Relaxed structures from a DFT study of these cases:
- tricarbonyl(trimethylenemethane)ruthenium adsorbed on a full inhibitor layer of butylphosphonic acid (bound by BuPO3H2 + OH* → PC4H10O3* + H2O; 3.4 per nm²), less one molecule per cell, on amorphous SiO2 with 4.1 OH per nm²
- the reaction [C4H10O3P]* + Ru(tmm)(CO)3 → [C4H10O3P]Ru(tmm)(CO)2* + CO (Ru(tmm)(CO)3 = tricarbonyl(trimethylenemethane)ruthenium) at a full inhibitor layer of butylphosphonic acid (bound by BuPO3H2 + OH* → PC4H10O3* + H2O; 3.4 per nm²), less one molecule per cell, on amorphous SiO2 with 4.1 OH per nm²
- the reaction Ru(tmm)(CO)3 → Ru(tmm)(CO)2* + CO (Ru(tmm)(CO)3 = tricarbonyl(trimethylenemethane)ruthenium) at a full inhibitor layer of butylphosphonic acid (bound by BuPO3H2 + OH* → PC4H10O3* + H2O; 3.4 per nm²) on amorphous SiO2 with 4.1 OH per nm²
- the reaction O-H* + Ru(tmm)(CO)3 → O-Ru(CO)3(tmm·H)* (Ru(tmm)(CO)3 = tricarbonyl(trimethylenemethane)ruthenium) at a full inhibitor layer of butylphosphonic acid (bound by BuPO3H2 + OH* → PC4H10O3* + H2O; 3.4 per nm²), less one molecule per cell, on amorphous SiO2 with 4.1 OH per nm²
- tricarbonyl(trimethylenemethane)ruthenium adsorbed on a full inhibitor layer of butylphosphonic acid (bound by BuPO3H2 + OH* → PC4H10O3* + H2O; 3.4 per nm²) on amorphous SiO2 with 4.1 OH per nm²
- the reaction [C4H10O3P]* + Ru(tmm)(CO)3 → [C4H10O3P]Ru(tmm)(CO)2* + CO (Ru(tmm)(CO)3 = tricarbonyl(trimethylenemethane)ruthenium) at a full inhibitor layer of butylphosphonic acid (bound by BuPO3H2 + OH* → PC4H10O3* + H2O; 3.4 per nm²) on amorphous SiO2 with 4.1 OH per nm²
- the reaction O-H* + Ru(tmm)(CO)3 → O-Ru(CO)3(tmm·H)* (Ru(tmm)(CO)3 = tricarbonyl(trimethylenemethane)ruthenium) at a full inhibitor layer of butylphosphonic acid (bound by BuPO3H2 + OH* → PC4H10O3* + H2O; 3.4 per nm²) on amorphous SiO2 with 4.1 OH per nm²

They can include metastable forms and reference structures, such as a clean host or a free molecule. Learned potentials proposed many of the starting structures, and made any amorphous part.

A slab (C20H57O70P5Si29), relaxed in r2SCAN+rVV10 with the first 34 atoms held:
181
Lattice="12.0481 0 0 -0.1842 12.0409 0 0 0 30" pbc="T T F"
H 6.495 8.504 6
H 1.397 2.37 6.221
H 5.891 4.253 6.189
H 11.44 11.547 6.236
O 0.269 11.591 6.618
O 0.771 2.226 6.933
O 8.161 3.645 7.092
H 10.633 4.226 7.212
Si 6.606 3.958 7.436
Si 6.571 8.685 7.449
Si 0.771 0.764 7.654
O 7.192 10.182 7.744
H 2.94 4.14 7.884
Si 9.444 3.98 8.027
O 5.941 2.668 8.148
O 7.549 7.546 8.092
O 5.076 8.57 8.086
O 2.237 0.405 8.21
O 6.488 5.182 8.481
O 9.145 0.083 8.704
O 11.695 0.874 8.784
O 9.067 5.368 8.81
O 3.884 10.753 8.875
O 9.703 2.679 8.951
Si 7.654 6.183 8.968
Si 7.948 10.878 9.001
Si 3.326 0.06 9.346
Si 10.2 1.178 9.301
Si 4.285 9.267 9.312
O 8.806 9.659 9.647
O 2.968 8.441 9.835
O 6.863 11.426 10.101
O 5.329 9.28 10.562
O 2.308 11.819 10.685
Si 2.998 4.3 9.332
O 3.01 5.895 9.474
O 4.474 1.162 9.663
Si 5.358 2.52 9.664
O 4.362 3.74 9.99
O 1.779 3.622 10.162
O 7.313 6.47 10.515
Si 2.849 7.028 10.58
O 6.525 2.656 10.795
O 10.333 1.086 10.901
Si 9.202 9.483 11.211
O 1.403 6.812 11.288
O 10.693 10.018 11.426
O 11.724 3.249 11.587
O 4.126 7.04 11.595
Si 1.287 3.321 11.681
O 9.026 7.973 11.743
Si 7.109 11.485 11.713
O 9.048 3.157 11.786
Si 4.989 8.394 11.926
O 7.922 0.875 12.032
Si 10.451 2.324 11.954
Si 7.6 2.45 11.992
Si 7.688 7.078 11.956
Si 2.008 0.318 12.122
O 8.189 10.369 12.098
O 2.001 1.95 12.212
O 0.309 11.877 12.279
O 6.432 7.96 12.517
O 1.667 4.594 12.656
Si 1.121 6.131 12.735
Si 11.468 10.617 12.704
O 5.883 11.31 12.769
O 4.017 9.256 12.893
O 8.044 5.906 12.993
O 0.387 9.394 13.146
O 11.629 6.187 13.281
O 2.722 11.617 13.251
O 10.752 1.734 13.413
O 7.067 2.785 13.496
O 1.878 7.157 13.762
O 10.449 11.166 13.84
H 4.436 5.132 13.912
Si 3.349 10.292 13.948
O 5.168 5.725 14.121
Si 1.121 8.519 14.284
Si 5.906 11.352 14.411
Si 10.293 0.595 14.472
O 9.298 4.164 14.523
Si 8.539 5.565 14.484
O 8.738 0.929 14.708
Si 7.436 1.869 14.804
Si 11.25 6.572 14.832
O 2.266 9.494 14.871
O 7.082 10.364 14.937
O 6.221 0.808 14.974
O 9.637 6.708 14.993
O 4.505 10.774 14.955
O -0.082 7.984 15.245
H 9.744 3.888 15.389
O 7.247 5.712 15.484
P 5.678 5.565 15.619
O 11.191 0.843 15.792
O 11.93 5.48 15.805
H 3.085 6.95 15.948
H 5.381 7.905 15.896
H 8.72 8.1 15.892
O 7.541 2.794 16.128
H 11.433 10.314 16.237
O 5.204 4.323 16.256
O 7.953 8.495 16.344
P 7.866 10.075 16.297
O 9.169 10.753 16.338
C 5.157 7.025 16.507
O 1.019 3.498 16.668
O 10.486 3.611 16.714
H 1.014 10.702 16.829
P 11.79 4.319 16.878
C 3.67 6.951 16.871
H 0.98 2.484 17.05
C -0.051 10.713 17.079
P 11.728 0.404 17.209
H 3.492 9.056 17.325
H 5.359 2.989 17.366
H 3.467 5.995 17.363
H 5.791 7.091 17.396
O 0.884 1.229 17.538
H 5.83 9.854 17.5
H 6.456 11.508 17.507
C 6.736 10.456 17.622
P 7.386 2.504 17.68
H 2.124 8.089 17.823
C 3.219 8.096 17.778
O 5.841 2.31 17.901
H -0.117 8.813 18.043
H 9.663 0.86 18.059
O 8.14 1.312 18.133
H 8.864 4.276 18.092
H 7.181 4.811 18.072
O 10.608 0.584 18.266
C 11.726 9.856 18.313
C 7.86 4.042 18.452
C 11.894 5.141 18.469
H 0.796 5.686 18.5
H 11.089 5.881 18.535
H 10.661 9.91 18.557
C 7.373 10.25 18.998
H 8.338 10.765 19.021
C 3.777 7.994 19.192
H 4.868 8.053 19.209
H 7.575 9.184 19.156
H 1.568 10.284 19.238
H 0.518 3.352 19.473
C 0.513 10.233 19.529
H 10.842 3.614 19.569
C 11.807 4.129 19.614
H 3.491 7.045 19.653
H 3.401 8.799 19.826
H 0.241 11.24 19.86
H 6.338 11.86 19.949
C 7.814 3.994 19.978
H 5.508 10.318 20.072
C 6.495 10.79 20.119
H 9.08 5.715 20.191
H 7.368 6.08 20.236
H 8.536 3.255 20.342
H 6.829 3.656 20.316
H 0.648 8.238 20.364
C 8.12 5.36 20.582
C 0.335 9.241 20.668
C -0.063 4.771 20.984
H 0.91 5.274 21.024
H 11.334 9.18 20.972
H 11.232 5.555 21.123
H 0.919 9.52 21.546
C 7.116 10.561 21.489
H 8.093 11.047 21.558
H 7.263 9.494 21.681
H 0.617 2.989 22.012
H 10.924 3.23 22.077
C 11.886 3.748 22.107
C 8.156 5.341 22.103
H 6.488 10.959 22.287
H 8.928 4.659 22.464
H 7.201 5.007 22.513
H 8.368 6.33 22.512
H -0.063 4.215 23.088

A slab (C27H63O73P5RuSi29), relaxed in r2SCAN+rVV10 with the first 34 atoms held:
198
Lattice="12.0481 0 0 -0.1842 12.0409 0 0 0 32.5" pbc="T T F"
H 6.495 8.504 6
H 1.397 2.37 6.221
H 5.891 4.253 6.189
H 11.44 11.547 6.236
O 0.269 11.591 6.618
O 0.771 2.226 6.933
O 8.161 3.645 7.092
H 10.633 4.226 7.212
Si 6.606 3.958 7.436
Si 6.571 8.685 7.449
Si 0.771 0.764 7.654
O 7.192 10.182 7.744
H 2.94 4.14 7.884
Si 9.444 3.98 8.027
O 5.941 2.668 8.148
O 7.549 7.546 8.092
O 5.076 8.57 8.086
O 2.237 0.405 8.21
O 6.488 5.182 8.481
O 9.145 0.083 8.704
O 11.695 0.874 8.784
O 9.067 5.368 8.81
O 3.884 10.753 8.875
O 9.703 2.679 8.951
Si 7.654 6.183 8.968
Si 7.948 10.878 9.001
Si 3.326 0.06 9.347
Si 10.2 1.178 9.301
Si 4.285 9.267 9.312
O 8.806 9.659 9.647
O 2.968 8.441 9.835
O 6.863 11.426 10.101
O 5.329 9.28 10.562
O 2.308 11.819 10.685
Si 2.999 4.297 9.332
O 3.031 5.893 9.462
O 4.477 1.158 9.662
Si 5.36 2.516 9.666
O 4.359 3.73 9.995
O 1.771 3.63 10.157
O 7.303 6.473 10.512
Si 2.862 7.024 10.57
O 6.525 2.648 10.802
O 10.329 1.081 10.903
Si 9.195 9.48 11.211
O 1.413 6.801 11.265
O 10.687 10.007 11.427
O 11.713 3.24 11.592
O 4.134 7.04 11.587
Si 1.275 3.321 11.674
O 9.019 7.969 11.741
Si 7.104 11.485 11.715
O 9.045 3.144 11.808
Si 4.987 8.394 11.927
O 7.926 0.869 12.046
Si 10.448 2.307 11.971
Si 7.595 2.442 12.005
Si 7.683 7.074 11.952
Si 1.995 0.312 12.116
O 8.175 10.36 12.098
O 1.982 1.943 12.197
O 0.301 11.864 12.275
O 6.427 7.951 12.524
O 1.655 4.591 12.649
Si 1.132 6.134 12.715
Si 11.458 10.608 12.707
O 5.876 11.33 12.774
O 4.018 9.258 12.897
O 8.05 5.893 12.975
O 11.631 6.213 13.232
O 0.371 9.388 13.164
O 2.714 11.615 13.245
O 10.757 1.713 13.43
O 7.051 2.781 13.507
O 1.885 7.163 13.742
O 10.431 11.159 13.832
H 4.677 4.804 13.891
Si 3.343 10.294 13.949
O 5.147 5.622 14.105
Si 1.126 8.511 14.288
O 3.732 2.884 14.411
Si 5.899 11.364 14.416
Si 10.287 0.575 14.495
O 9.286 4.157 14.516
Si 8.546 5.568 14.469
O 8.745 0.966 14.739
Si 7.431 1.888 14.831
Si 11.268 6.555 14.793
O 2.263 9.495 14.876
O 7.07 10.367 14.933
O 6.224 0.814 15.001
O 9.659 6.699 14.969
O 4.495 10.792 14.951
C 3.313 2.121 15.13
O -0.058 7.947 15.258
H 9.737 3.876 15.373
O 7.262 5.757 15.463
P 5.689 5.619 15.596
O 11.947 5.394 15.687
H 5.29 7.972 15.671
O 11.215 0.787 15.809
H 8.784 8.126 15.815
H 3.035 7.06 15.957
O 7.52 2.836 16.138
O 9.188 10.809 16.25
O 8.033 8.516 16.296
P 7.904 10.09 16.263
H 11.582 10.29 16.255
O 5.251 4.432 16.352
C 5.145 7.131 16.357
O 1.028 3.466 16.646
O 10.508 3.573 16.695
P 11.795 4.311 16.833
C 3.691 7.002 16.828
H 0.961 2.5 17.006
H 5.825 7.292 17.2
C 11.865 10.644 17.247
H 3.279 11.524 17.214
P 11.618 0.351 17.27
H 3.542 6.011 17.267
H 0.908 10.646 17.296
H 5.422 3.278 17.503
H 3.561 9.058 17.484
H 5.899 9.889 17.537
O 0.821 1.145 17.58
C 6.843 10.434 17.649
H 6.614 11.503 17.613
H 4.725 0.736 17.694
P 7.423 2.658 17.713
H 7.394 4.988 17.883
C 3.32 8.059 17.864
C 3.915 0.089 17.992
O 5.891 2.57 18.024
H 2.232 8.042 18.002
H 10.273 9.391 17.965
H 9.546 0.998 18.097
H 9.023 4.344 18.073
O 8.123 1.439 18.188
H 11.884 8.767 18.238
O 10.5 0.668 18.269
C 11.913 5.255 18.348
H 0.845 5.747 18.336
H 11.154 6.047 18.303
C 11.275 9.679 18.289
C 7.985 4.213 18.38
H 2.068 10.247 18.946
C 2.807 2.901 19.044
H 7.721 9.027 19.038
C 7.542 10.107 18.972
H 8.522 10.591 18.98
O 3.202 3.989 19.057
H 5.086 7.898 19.136
C 3.997 7.819 19.209
Ru 2.341 1.093 19.252
C 3.631 11.694 19.343
H 0.43 3.604 19.617
H 10.764 3.946 19.63
C 11.751 4.421 19.619
H 3.763 6.82 19.584
C 11.214 10.144 19.742
C 2.469 10.939 19.676
C 7.831 4.331 19.896
H 7.459 6.446 19.903
H 3.674 8.552 19.949
H 10.449 10.914 19.852
H 9.157 6.019 19.961
H 0.105 10.619 20.027
H 4.951 1.341 20.117
H 6.604 11.662 20.096
H 6.807 4.084 20.194
H 5.748 10.136 20.161
C 6.748 10.581 20.18
C 4.145 0.65 20.332
H 8.486 3.609 20.394
C 8.171 5.746 20.357
H 9.995 8.468 20.386
H 11.728 8.243 20.64
C 1.171 1.275 20.71
C 10.92 8.979 20.673
H 2.305 10.673 20.714
H 0.847 5.797 20.805
C 11.933 5.274 20.87
H 11.164 6.052 20.884
H 4.012 0.394 21.378
C 7.445 10.247 21.49
H 8.434 10.708 21.535
H 7.578 9.167 21.601
O 0.52 1.254 21.662
H 10.808 9.306 21.708
C 8.163 5.901 21.869
H 0.676 3.788 22.237
H 10.97 3.857 22.202
C 11.875 4.467 22.158
H 8.431 6.915 22.168
H 8.877 5.219 22.335
H 7.175 5.68 22.281
H 6.871 10.601 22.347
H 11.883 5.121 23.032

A slab (C26H63O72P5RuSi29), relaxed in r2SCAN+rVV10 with the first 34 atoms held:
196
Lattice="12.0481 0 0 -0.1842 12.0409 0 0 0 32.5" pbc="T T F"
H 6.495 8.504 6
H 1.397 2.37 6.221
H 5.891 4.253 6.189
H 11.44 11.547 6.236
O 0.269 11.591 6.618
O 0.771 2.226 6.933
O 8.161 3.645 7.092
H 10.633 4.226 7.212
Si 6.606 3.958 7.436
Si 6.571 8.685 7.449
Si 0.771 0.764 7.654
O 7.192 10.182 7.744
H 2.94 4.14 7.884
Si 9.444 3.98 8.027
O 5.941 2.668 8.148
O 7.549 7.546 8.092
O 5.076 8.57 8.086
O 2.237 0.405 8.21
O 6.488 5.182 8.481
O 9.145 0.083 8.704
O 11.695 0.874 8.784
O 9.067 5.368 8.81
O 3.884 10.753 8.875
O 9.703 2.679 8.951
Si 7.654 6.183 8.968
Si 7.948 10.878 9.001
Si 3.326 0.06 9.347
Si 10.2 1.178 9.301
Si 4.285 9.267 9.312
O 8.806 9.659 9.647
O 2.968 8.441 9.835
O 6.863 11.426 10.101
O 5.329 9.28 10.562
O 2.308 11.819 10.685
Si 2.998 4.294 9.334
O 3.017 5.89 9.467
O 4.476 1.16 9.662
Si 5.361 2.517 9.665
O 4.363 3.734 9.995
O 1.777 3.617 10.166
O 7.304 6.477 10.509
Si 2.858 7.025 10.572
O 6.53 2.651 10.795
O 10.337 1.082 10.902
Si 9.2 9.484 11.211
O 1.411 6.805 11.274
O 10.692 10.016 11.426
O 11.73 3.232 11.615
O 4.136 7.036 11.584
Si 1.292 3.312 11.687
O 9.031 7.972 11.737
Si 7.105 11.484 11.714
O 9.054 3.144 11.801
Si 7.692 7.079 11.946
Si 4.993 8.391 11.926
O 7.93 0.869 12.034
Si 10.454 2.304 11.975
Si 7.603 2.442 11.995
Si 2.006 0.31 12.123
O 8.18 10.362 12.098
O 2.008 1.942 12.218
O 0.307 11.87 12.283
O 6.44 7.962 12.513
O 1.677 4.592 12.652
Si 1.129 6.129 12.72
Si 11.465 10.61 12.708
O 5.876 11.329 12.771
O 4.018 9.245 12.898
O 8.062 5.89 12.958
O 11.632 6.19 13.246
O 0.376 9.385 13.161
O 2.714 11.601 13.25
O 10.747 1.706 13.436
O 7.059 2.779 13.496
H 4.492 5.171 13.75
O 1.881 7.153 13.753
O 10.439 11.151 13.84
O 5.171 5.801 14.023
Si 3.342 10.279 13.951
Si 1.119 8.505 14.29
Si 8.547 5.542 14.449
Si 5.888 11.365 14.414
Si 10.271 0.566 14.494
O 9.307 4.141 14.493
O 8.721 0.932 14.719
Si 7.421 1.877 14.816
Si 11.257 6.544 14.803
O 2.261 9.482 14.881
O 7.054 10.364 14.933
O 6.205 0.817 14.995
O 9.645 6.678 14.972
O 4.492 10.779 14.951
O -0.074 7.945 15.252
H 9.736 3.864 15.363
O 7.239 5.688 15.423
P 5.665 5.548 15.512
O 11.938 5.404 15.722
O 11.166 0.786 15.829
H 8.751 8.096 15.803
H 5.367 7.864 15.921
O 5.171 4.262 16.041
H 3.069 6.93 15.957
O 7.551 2.821 16.123
O 7.988 8.481 16.27
P 7.875 10.058 16.262
H 11.519 10.282 16.257
O 9.166 10.764 16.265
C 5.152 6.949 16.483
O 0.99 3.45 16.658
O 10.47 3.591 16.712
P 11.768 4.308 16.856
C 3.672 6.843 16.865
H 0.913 2.494 17.028
H 3.168 11.503 17.109
C 11.824 10.634 17.243
P 11.559 0.335 17.289
H 5.364 3.209 17.295
H 3.477 5.85 17.279
H 0.868 10.651 17.265
H 5.796 6.967 17.368
H 4.641 0.707 17.535
H 3.506 8.902 17.498
H 5.869 9.842 17.533
O 0.748 1.138 17.628
H 6.587 11.454 17.642
P 7.365 2.643 17.687
C 6.814 10.383 17.654
C 3.842 0.063 17.868
O 5.817 2.563 17.906
H 7.303 4.975 17.898
C 3.262 7.905 17.882
H 2.17 7.881 17.985
H 10.272 9.347 17.986
H 9.478 0.966 18.107
H 8.939 4.347 18.076
O 8.042 1.429 18.208
H 11.902 8.76 18.235
O 10.425 0.627 18.282
H 11.155 6.038 18.345
C 11.273 9.658 18.294
C 7.902 4.196 18.38
C 11.897 5.229 18.384
H 0.839 5.698 18.39
H 2.041 10.209 18.883
C 2.793 2.866 19.041
H 7.702 8.939 18.998
C 7.516 10.02 18.966
H 8.494 10.51 18.987
O 3.177 3.958 19.069
Ru 2.343 1.053 19.23
C 3.9 7.689 19.25
H 4.986 7.811 19.214
C 3.63 11.646 19.215
H 0.363 3.548 19.639
H 10.704 3.923 19.627
C 11.7 4.379 19.64
H 3.69 6.682 19.619
C 2.486 10.887 19.6
C 11.225 10.124 19.748
C 7.748 4.279 19.898
H 10.432 10.863 19.873
H 4.997 1.276 19.951
H 9.086 5.955 20.01
H 7.392 6.398 19.959
H 3.524 8.41 19.977
H 0.103 10.637 20.011
C 4.202 0.584 20.201
H 6.724 4.028 20.192
H 5.72 10.013 20.155
C 6.724 10.448 20.193
H 6.589 11.532 20.158
H 8.402 3.541 20.374
C 8.097 5.679 20.396
H 10.085 8.405 20.424
H 11.832 8.244 20.635
H 2.375 10.608 20.642
C 10.999 8.95 20.688
C 1.276 1.222 20.764
C 11.875 5.211 20.906
H 0.806 5.704 20.875
H 11.131 6.014 20.909
H 4.127 0.313 21.248
H 7.545 8.963 21.543
C 7.419 10.047 21.485
H 8.412 10.499 21.552
H 10.901 9.275 21.725
O 0.701 1.198 21.764
C 8.085 5.794 21.912
H 10.83 3.807 22.188
C 11.754 4.389 22.181
H 8.367 6.796 22.24
H 0.53 3.683 22.276
H 7.094 5.576 22.315
H 8.789 5.089 22.361
H 6.848 10.363 22.36
H 11.753 5.03 23.064

A slab (C23H54O71P4RuSi29), relaxed in r2SCAN+rVV10 with the first 34 atoms held:
182
Lattice="12.0481 0 0 -0.1842 12.0409 0 0 0 30" pbc="T T F"
H 6.495 8.504 6
H 1.397 2.37 6.221
H 5.891 4.253 6.189
H 11.44 11.547 6.236
O 0.269 11.591 6.618
O 0.771 2.226 6.933
O 8.161 3.645 7.092
H 10.633 4.226 7.212
Si 6.606 3.958 7.436
Si 6.571 8.685 7.449
Si 0.771 0.764 7.654
O 7.192 10.182 7.744
H 2.94 4.14 7.884
Si 9.444 3.98 8.027
O 5.941 2.668 8.148
O 7.549 7.546 8.092
O 5.076 8.57 8.086
O 2.237 0.405 8.21
O 6.488 5.182 8.481
O 9.145 0.083 8.704
O 11.695 0.874 8.784
O 9.067 5.368 8.81
O 3.884 10.753 8.875
O 9.703 2.679 8.951
Si 7.654 6.183 8.968
Si 7.948 10.878 9.001
Si 3.326 0.06 9.346
Si 10.2 1.178 9.301
Si 4.285 9.267 9.312
O 8.806 9.659 9.647
O 2.968 8.441 9.835
O 6.863 11.426 10.101
O 5.329 9.28 10.562
O 2.308 11.819 10.685
Si 2.992 4.294 9.333
O 2.978 5.888 9.48
O 4.471 1.167 9.666
Si 5.354 2.525 9.658
O 4.362 3.746 9.986
O 1.785 3.588 10.16
O 7.313 6.462 10.517
Si 2.863 7.028 10.587
O 6.545 2.682 10.758
O 10.334 1.094 10.909
Si 9.215 9.479 11.208
O 1.434 6.821 11.333
O 10.718 9.98 11.451
O 11.737 3.253 11.605
O 4.158 7.027 11.576
Si 1.306 3.301 11.685
O 9.024 7.969 11.73
Si 7.11 11.48 11.712
O 9.054 3.165 11.821
Si 4.99 8.398 11.921
O 7.876 0.896 12.04
Si 10.458 2.336 11.955
Si 7.585 2.477 11.979
Si 7.679 7.09 11.952
Si 2.01 0.285 12.137
O 8.234 10.404 12.083
O 1.979 1.917 12.227
O 0.321 11.816 12.343
O 6.441 7.996 12.502
O 1.714 4.568 12.651
Si 1.187 6.106 12.768
Si 11.441 10.579 12.76
O 5.895 11.228 12.753
O 3.968 9.237 12.853
O 7.981 5.929 13.023
O 11.714 6.138 13.341
O 0.301 9.343 13.288
O 2.74 11.603 13.266
O 10.753 1.764 13.44
O 7.019 2.873 13.452
O 1.955 7.128 13.804
O 10.364 11.192 13.83
Si 3.37 10.268 13.946
Si 10.173 0.626 14.419
Si 1.153 8.471 14.352
Si 5.94 11.338 14.403
Si 8.441 5.822 14.565
O 4.94 6.652 14.638
O 8.63 1.019 14.659
H 3.988 6.479 14.662
O 6.089 0.857 14.807
Si 7.293 1.931 14.751
O 8.95 4.327 14.873
Si 11.248 6.542 14.86
O 9.674 6.853 14.855
O 2.296 9.471 14.887
O 4.553 10.705 14.931
O 7.168 10.483 14.994
O 0.043 7.858 15.37
O 7.207 6.298 15.521
H 7.72 10.826 15.711
H 9.168 4.264 15.834
O 11.684 5.315 15.844
O 10.849 0.666 15.904
P 5.722 6.397 16.001
O 7.283 2.754 16.163
H 1.123 0.309 16.287
H 5.968 8.722 16.256
H 3.592 0.69 16.516
O 5.22 5.223 16.749
H 3.514 8.005 16.825
C 5.673 7.914 16.935
H 1.74 10.905 16.873
H 5.054 3.656 17.13
C 1.482 11.935 17.14
O 8.738 11.7 17.237
P 11.199 4.902 17.313
O 9.126 8.457 17.34
H 4.222 10.298 17.282
P 10.284 0.413 17.37
C 2.92 0.716 17.374
O 5.123 2.7 17.422
O 9.715 4.916 17.397
H 8.041 0.189 17.503
P 6.621 2.278 17.533
O 11.856 3.516 17.547
H 11.301 10.404 17.498
H 2.664 1.761 17.557
H 1.952 5.812 17.579
C 4.303 8.173 17.568
O 6.779 0.804 17.728
H 6.452 7.842 17.698
H 11.177 2.778 17.778
H 11.709 7.076 17.976
O 10.19 1.704 18.108
C 4.154 9.593 18.112
C 11.244 11.306 18.117
H 3.484 0.36 18.24
C -0.053 6.1 18.383
H 4.139 7.439 18.362
C 0.582 11.913 18.37
C 1.469 6.004 18.544
C 9.128 8.434 18.483
H 3.144 9.697 18.526
H 7.067 4.269 18.714
H 0.649 0.888 18.763
H 8.431 3.142 18.791
H 6.198 9.895 18.791
C 7.344 3.219 18.857
H 3.993 4.898 18.949
H 1.826 6.986 18.872
H 10.764 11.021 19.058
H 1.645 3.961 19.202
C 5.177 9.964 19.175
H 1.073 11.336 19.16
H 11.507 6.023 19.357
H 5.039 10.994 19.508
C 1.911 4.957 19.564
H 9.039 5.619 19.79
H 6.844 6.778 19.819
C 3.404 5.024 19.86
H 5.097 9.308 20.045
H 5.716 2.626 20.16
C 6.811 2.657 20.183
H 7.147 1.622 20.285
H 3.673 5.99 20.298
Ru 9.137 8.398 20.398
H 1.347 5.113 20.491
H 3.702 4.246 20.565
C 11.002 8.748 20.576
C 8.505 10.193 20.632
C 9.302 6.182 20.678
C 7.181 7.328 20.69
O 0.086 8.902 20.675
O 8.123 11.258 20.801
H 10.204 5.871 21.194
H 6.432 7.921 21.198
H 6.888 4.485 21.306
C 7.261 3.46 21.394
H 8.354 3.53 21.394
C 8.279 6.816 21.446
C 8.747 7.673 22.49
H 5.69 2.793 22.73
C 6.781 2.847 22.701
H 7.164 1.831 22.819
H 9.644 7.395 23.03
H 8.028 8.271 23.036
H 7.109 3.433 23.562
